Relaxed structures: Pm-3m YAg(110) on Pnma Ir2Si(100)

5 cells of YAg(110) on 3 of Ir2Si(100), with [1-1-2] along [011]; the film is strained by +1.9% and −2.8% in the plane and +0.7% along its normal. The learned potential PET-MAD placed the film on the substrate, for up to three pairs of terminations. DFT then relaxed up to 6 Å on each side of the interface, with the rest of the substrate held and the rest of the film rigid, and the same atoms of each slab alone.

The interface (25 Ag, 60 Ir, 30 Si and 25 Y atoms), relaxed in r2SCAN+rVV10:
140
Lattice="3.9764 7.6457 0 -7.9528 7.6457 0 0 0 38.4" pbc="T T F"
Si -2.98 2.973 7.107
Si 0.997 2.973 7.107
Ir -6.957 8.214 7.052
Ir -2.981 8.214 7.052
Ir 0.996 8.214 7.052
Si -2.98 10.619 7.107
Si -4.97 6.789 7.414
Si -0.993 6.789 7.414
Si 2.983 6.789 7.414
Ir -0.991 4.246 7.739
Ir -4.967 11.892 7.739
Ir -0.991 11.892 7.739
Ir -0.991 1.667 8.517
Ir -4.967 9.313 8.517
Ir -0.991 9.313 8.517
Ir -2.98 5.964 8.633
Ir 0.997 5.964 8.633
Ir -2.98 13.61 8.633
Ir -2.981 3.304 9.54
Ir 0.995 3.304 9.54
Si -6.958 8.311 9.515
Si -2.982 8.311 9.515
Si 0.994 8.311 9.515
Ir -2.981 10.949 9.54
Si -0.994 4.645 10.099
Si -4.971 12.29 10.099
Si -0.994 12.29 10.099
Ir -4.97 7.104 10.302
Ir -0.994 7.104 10.302
Ir 2.982 7.104 10.302
Ir -0.992 2.278 11.114
Ir -4.968 9.923 11.114
Ir -0.992 9.923 11.114
Ir -2.981 5.41 11.323
Ir 0.995 5.41 11.323
Ir -2.981 13.055 11.323
Ir -6.959 8.21 12.025
Ir -2.982 8.21 12.025
Ir 0.994 8.21 12.025
Si -2.982 3.05 12.262
Si 0.994 3.05 12.262
Si -2.982 10.696 12.262
Si -4.971 6.873 12.728
Si -0.994 6.873 12.728
Si 2.982 6.873 12.728
Ir -0.994 4.387 12.965
Ir -4.97 12.033 12.965
Ir -0.994 12.033 12.965
Ir -0.994 1.534 13.687
Ir -4.971 9.18 13.687
Ir -0.994 9.18 13.687
Ir -2.924 6.127 13.939
Ir -2.99 13.719 13.938
Ir 0.955 6.125 13.964
Ir -2.979 3.219 14.634
Ir 1.012 3.266 14.649
Si -6.965 8.375 14.611
Ir -2.98 10.89 14.648
Si 0.955 8.468 15.044
Si -2.95 8.482 15.068
Si -1.008 4.566 15.393
Si -4.982 12.201 15.413
Si -1.032 12.2 15.41
Ir -4.883 7.033 15.555
Ir 2.901 7.053 15.634
Ir -1.002 7.135 15.717
Ir -0.953 2.233 16.292
Ir -4.944 9.923 16.332
Ir -1.005 9.98 16.34
Ir -2.995 5.263 16.53
Ir -3.036 13.052 16.533
Ir 0.948 5.308 16.596
Ir -6.896 8.15 16.854
Ir -3.041 8.273 17.49
Ir 1.079 8.34 17.464
Si 1.033 3.02 17.558
Si -3.164 3.093 17.943
Si -4.85 6.817 17.966
Si 2.73 6.717 18.114
Si -0.974 7.173 18.137
Si -3.053 10.521 18.227
Ir -1.044 4.025 18.308
Ir -4.947 11.922 18.291
Ir -1.2 12.1 18.289
Ir -0.401 1.339 18.807
Ir -5.518 9.035 18.93
Ir -0.947 9.442 19.023
Ir -3.027 14.177 19.014
Ir -2.782 5.931 19.095
Ir 0.734 5.98 19.18
Y 1.48 9.029 20.547
Y 0.834 3.282 20.576
Y -4.817 6.319 20.912
Y -3.884 12.321 20.855
Y -1.569 7.609 21.008
Ag -1.893 4.438 21.152
Ag -1.236 10.918 21.218
Ag -7.551 7.936 21.296
Ag -4.27 9.293 21.344
Ag 1.337 6.127 21.701
Ag -0.808 2.372 23.157
Ag -5.483 11.661 23.547
Ag -2.241 13.095 23.539
Y -3.494 3.889 23.631
Ag 0.154 8.414 23.633
Ag -3.203 7.023 23.657
Y -5.892 8.624 23.682
Y -2.65 10.063 23.732
Y -0.375 5.348 23.754
Y 2.948 7.048 23.807
Y 0.885 3.163 26.227
Ag -1.898 4.693 26.227
Y -4.681 6.222 26.227
Ag 1.283 6.222 26.227
Ag -7.465 7.751 26.227
Y -1.5 7.751 26.227
Ag -4.284 9.28 26.227
Y 1.681 9.28 26.227
Ag -1.103 10.809 26.227
Y -3.886 12.338 26.227
Y -3.489 3.927 28.775
Y -0.307 5.456 28.775
Y 2.874 6.985 28.775
Y -5.874 8.514 28.775
Y -2.693 10.043 28.775
Ag -0.704 2.4 28.869
Ag -3.09 6.987 28.869
Ag 0.091 8.516 28.869
Ag -5.476 11.575 28.869
Ag -2.295 13.104 28.869
Ag -1.897 4.693 31.176
Ag 1.284 6.222 31.176
Ag -7.464 7.751 31.176
Ag -4.283 9.28 31.176
Ag -1.102 10.809 31.176
Y 0.887 3.162 31.359
Y -4.68 6.22 31.359
Y -1.499 7.75 31.359
Y 1.682 9.279 31.359
Y -3.885 12.337 31.359

The strained slab of Pm-3m YAg(110) alone (25 Ag and 25 Y atoms), relaxed in r2SCAN+rVV10:
50
Lattice="3.9764 7.6457 0 -7.9528 7.6457 0 0 0 24" pbc="T T F"
Y 0.837 3.115 6.82
Y -4.73 6.174 6.82
Y -1.549 7.703 6.82
Y 1.632 9.232 6.82
Y -3.935 12.29 6.82
Ag -1.947 4.645 7.071
Ag 1.234 6.174 7.071
Ag -7.514 7.703 7.071
Ag -4.332 9.232 7.071
Ag -1.151 10.761 7.071
Ag -0.754 2.351 9.348
Ag -3.14 6.939 9.348
Ag 0.041 8.468 9.348
Ag -5.526 11.526 9.348
Ag -2.344 13.055 9.348
Y -3.537 3.88 9.473
Y -0.356 5.409 9.473
Y 2.825 6.939 9.473
Y -5.923 8.468 9.473
Y -2.742 9.997 9.473
Y 0.836 3.116 11.998
Ag -1.947 4.645 11.998
Y -4.731 6.174 11.998
Ag 1.234 6.174 11.998
Ag -7.514 7.703 11.998
Y -1.55 7.703 11.998
Ag -4.333 9.232 11.998
Y 1.632 9.232 11.998
Ag -1.152 10.761 11.998
Y -3.935 12.291 11.998
Y -3.538 3.879 14.546
Y -0.357 5.408 14.546
Y 2.824 6.937 14.546
Y -5.924 8.466 14.546
Y -2.742 9.996 14.546
Ag -0.753 2.352 14.64
Ag -3.139 6.939 14.64
Ag 0.042 8.469 14.64
Ag -5.525 11.527 14.64
Ag -2.344 13.056 14.64
Ag -1.946 4.645 16.947
Ag 1.235 6.174 16.947
Ag -7.513 7.703 16.947
Ag -4.332 9.232 16.947
Ag -1.151 10.762 16.947
Y 0.838 3.115 17.131
Y -4.729 6.173 17.131
Y -1.548 7.702 17.131
Y 1.633 9.231 17.131
Y -3.934 12.289 17.131

The interface (25 Ag, 60 Ir, 30 Si and 25 Y atoms), relaxed in r2SCAN+rVV10:
140
Lattice="3.9764 7.6457 0 -7.9528 7.6457 0 0 0 38.4" pbc="T T F"
Ir -0.987 2.052 6.777
Ir -4.964 9.698 6.777
Ir -0.987 9.698 6.777
Si -2.979 3.178 7.554
Si 0.998 3.178 7.554
Si -2.979 10.823 7.554
Ir -6.955 8.143 7.714
Ir -2.978 8.143 7.714
Ir 0.998 8.143 7.714
Si -4.968 6.734 7.872
Si -0.992 6.734 7.872
Si 2.985 6.734 7.872
Ir -0.992 4.365 8.3
Ir -4.968 12.011 8.3
Ir -0.992 12.011 8.3
Ir -0.991 1.531 9.253
Ir -2.979 5.991 9.345
Ir 0.997 5.991 9.345
Ir -4.967 9.177 9.253
Ir -0.991 9.177 9.253
Ir -2.979 13.636 9.345
Ir -2.982 3.302 10.079
Ir 0.994 3.302 10.079
Ir -2.982 10.948 10.079
Si -6.957 8.285 10.252
Si -2.981 8.285 10.252
Si 0.995 8.285 10.252
Si -0.994 4.63 10.698
Si -4.971 12.275 10.698
Si -0.994 12.275 10.698
Ir -4.971 7.058 11.037
Ir -0.994 7.058 11.037
Ir 2.982 7.058 11.037
Ir -0.993 2.298 11.767
Ir -4.969 9.943 11.767
Ir -0.993 9.943 11.767
Ir -2.981 5.354 11.993
Ir 0.995 5.353 11.993
Ir -2.981 12.999 11.993
Ir -6.959 8.21 12.706
Ir -2.982 8.21 12.706
Ir 0.994 8.21 12.706
Si -2.982 3.05 12.943
Si 0.994 3.05 12.943
Si -2.982 10.696 12.943
Si -4.971 6.873 13.409
Si -0.994 6.873 13.409
Si 2.982 6.873 13.409
Ir -0.994 4.387 13.646
Ir -4.97 12.033 13.646
Ir -0.994 12.033 13.646
Ir -1.004 1.525 14.38
Ir -4.963 9.17 14.38
Ir -0.999 9.17 14.386
Ir -2.979 6.104 14.616
Ir 0.986 6.109 14.594
Ir -2.975 13.729 14.612
Ir 0.987 3.23 15.31
Ir -2.98 3.26 15.329
Ir -2.972 10.91 15.346
Si -6.954 8.441 15.606
Si -2.991 8.439 15.632
Si 0.991 8.451 15.64
Si -1.011 4.578 16.049
Si -4.973 12.217 16.032
Si -0.979 12.232 16.048
Ir 2.994 7.051 16.211
Ir -4.985 7.043 16.258
Ir -0.995 7.064 16.277
Ir -0.997 2.322 17.017
Ir -4.988 9.976 17.007
Ir -0.977 9.952 17.022
Ir 0.987 5.305 17.191
Ir -2.969 5.353 17.288
Ir -3.007 12.989 17.317
Ir 1.041 8.219 18.006
Ir -6.983 8.275 17.982
Ir -3.021 8.264 17.985
Si -2.965 3.009 18.31
Si 0.954 3.069 18.312
Si -2.974 10.652 18.299
Si 3.075 6.638 18.516
Si -4.995 6.619 18.584
Si -0.969 6.844 18.657
Ir -0.988 11.883 19.01
Ir -1.041 4.273 19.055
Ir -4.948 11.825 19.081
Ir 1.104 6.093 19.696
Ir -2.948 6.26 19.873
Ir -2.998 13.942 19.912
Y -5.158 9.062 20.03
Ag -0.708 9.202 20.021
Y -0.989 1.281 20.154
Ag 0.817 3.604 21.175
Y -3.087 3.933 21.249
Y -2.812 11.467 21.235
Y -0.618 6.356 21.605
Ag 2.86 5.876 21.682
Ag -4.977 6.357 21.745
Ag -2.752 8.436 21.662
Ag -6.171 9.087 23.042
Y -1.115 2.625 23.905
Y 1.856 4.299 23.922
Ag 1.917 7.367 23.902
Y -0.601 9.092 23.885
Y -3.073 13.837 23.917
Ag -4.461 4.434 23.981
Ag -3.388 10.381 24.032
Y -3.706 7.328 24.097
Ag -0.991 5.681 24.293
Y -0.27 0.501 26.527
Ag 0.128 3.559 26.527
Y -2.656 5.088 26.527
Ag -5.439 6.617 26.527
Y 0.525 6.617 26.527
Ag -2.258 8.146 26.527
Y -5.041 9.675 26.527
Ag 0.923 9.675 26.527
Y -1.86 11.205 26.527
Ag -4.644 12.734 26.527
Y -1.463 2.793 29.075
Y 1.718 4.322 29.075
Y -3.849 7.381 29.075
Y -0.667 8.91 29.075
Y -3.053 13.497 29.075
Ag -4.245 4.324 29.169
Ag -1.064 5.854 29.169
Ag 2.117 7.383 29.169
Ag -6.631 8.912 29.169
Ag -3.45 10.441 29.169
Ag 0.129 3.559 31.476
Ag -5.438 6.617 31.476
Ag -2.257 8.146 31.476
Ag 0.924 9.676 31.476
Ag -4.643 12.734 31.476
Y -0.269 0.499 31.66
Y -2.654 5.087 31.66
Y 0.527 6.616 31.66
Y -5.04 9.674 31.66
Y -1.859 11.203 31.66

The interface (25 Ag, 60 Ir, 30 Si and 25 Y atoms), relaxed in r2SCAN+rVV10:
140
Lattice="3.9764 7.6457 0 -7.9528 7.6457 0 0 0 38.4" pbc="T T F"
Ir -2.977 5.41 6.901
Ir 0.999 5.41 6.901
Ir -2.977 13.056 6.901
Si -4.969 6.745 7.201
Si -0.992 6.745 7.201
Si 2.984 6.745 7.201
Si -2.978 2.892 7.654
Si 0.999 2.892 7.654
Ir -6.963 8.066 7.665
Ir -2.986 8.066 7.665
Ir 0.99 8.066 7.665
Si -2.978 10.538 7.654
Ir -0.988 4.162 8.3
Ir -4.965 11.807 8.3
Ir -0.988 11.807 8.3
Ir -0.991 1.65 9.146
Ir -4.967 9.295 9.146
Ir -0.991 9.295 9.146
Ir -2.978 5.936 9.371
Ir 0.998 5.936 9.371
Ir -2.978 13.582 9.371
Si -6.957 8.285 10.123
Si -2.981 8.285 10.123
Si 0.996 8.285 10.123
Ir -2.981 3.295 10.16
Ir 0.995 3.295 10.16
Ir -2.981 10.941 10.16
Si -0.994 4.69 10.632
Si -4.97 12.336 10.632
Si -0.994 12.336 10.632
Ir -4.97 7.099 10.972
Ir -0.993 7.099 10.972
Ir 2.983 7.099 10.972
Ir -0.993 2.276 11.734
Ir -4.969 9.921 11.734
Ir -0.993 9.921 11.734
Ir -2.981 5.395 11.978
Ir 0.995 5.395 11.978
Ir -2.981 13.04 11.978
Ir -6.959 8.21 12.657
Ir -2.982 8.21 12.657
Ir 0.994 8.21 12.657
Si -2.982 3.05 12.894
Si 0.994 3.05 12.894
Si -2.982 10.696 12.894
Si -4.971 6.873 13.36
Si -0.994 6.873 13.36
Si 2.982 6.873 13.36
Ir -0.994 4.387 13.597
Ir -4.97 12.033 13.597
Ir -0.994 12.033 13.597
Ir -0.985 1.548 14.297
Ir -4.97 9.165 14.334
Ir -1.001 9.192 14.296
Ir 1.005 6.107 14.547
Ir -3.001 6.128 14.566
Ir -2.961 13.767 14.57
Ir 0.989 3.227 15.303
Ir -2.999 3.257 15.284
Ir -2.978 10.871 15.3
Si 0.995 8.455 15.512
Si -2.999 8.445 15.608
Si -6.946 8.469 15.607
Si -1.022 12.183 16.048
Si -0.968 4.532 16.068
Ir -0.984 7.1 16.119
Ir 2.998 7.121 16.127
Si -4.972 12.108 16.071
Ir -4.985 7.087 16.261
Ir -1.05 2.238 16.932
Ir -0.957 9.836 16.935
Ir -4.962 9.86 17.014
Ir 1.084 5.437 17.128
Ir -2.963 5.383 17.186
Ir -3.065 13.062 17.173
Ir 1.057 7.994 17.911
Ir -7.118 8.098 18.015
Ir -2.948 8.064 17.981
Si -3.017 3.09 18.281
Si -0.959 6.822 18.476
Si 2.988 6.606 18.558
Si -5.119 6.698 18.634
Si -3.046 10.417 18.62
Ir -0.825 4.365 18.688
Ir -1.085 11.94 18.702
Si 0.998 2.741 18.895
Ir -4.977 11.842 18.965
Ir -1.397 1.772 19.549
Ir -0.86 9.19 19.524
Ir -5.031 8.903 19.57
Y -2.8 5.49 20.378
Y 0.72 7.086 20.773
Y -7.648 8.191 21.08
Y -2.01 11.531 21.187
Ag -0.107 3.912 21.342
Ag -2.702 8.47 21.377
Ag -4.768 13.199 21.376
Ag 0.892 10.239 21.48
Ag -5.108 6.889 21.555
Y -5.221 10.387 21.7
Ag -1.27 6.122 23.277
Ag -4.072 4.662 23.449
Ag 2.26 7.759 23.638
Y -0.683 9.161 23.718
Y -1.456 3.132 23.848
Y 1.538 4.867 23.926
Y -3.048 13.746 23.891
Y -3.86 7.675 23.977
Ag -6.76 9.216 23.98
Ag -3.32 10.688 23.973
Y -0.293 0.863 26.402
Ag 0.104 3.921 26.402
Y -2.679 5.45 26.402
Ag -5.463 6.979 26.402
Y 0.502 6.979 26.402
Ag -2.281 8.508 26.402
Y -5.065 10.038 26.402
Ag 0.9 10.038 26.402
Y -1.884 11.567 26.402
Ag -4.667 13.096 26.402
Y -1.486 3.155 28.95
Ag -4.269 4.686 29.045
Y 1.695 4.684 28.95
Ag -1.087 6.216 29.045
Y -3.872 7.743 28.95
Ag 2.094 7.745 29.045
Ag -6.654 9.274 29.045
Y -0.691 9.272 28.95
Ag -3.473 10.803 29.045
Y -3.077 13.859 28.95
Ag 0.106 3.921 31.351
Ag -5.462 6.979 31.351
Ag -2.28 8.509 31.351
Ag 0.901 10.038 31.351
Ag -4.666 13.096 31.351
Y -0.292 0.861 31.535
Y -2.678 5.449 31.535
Y 0.503 6.978 31.535
Y -5.063 10.036 31.535
Y -1.882 11.565 31.535
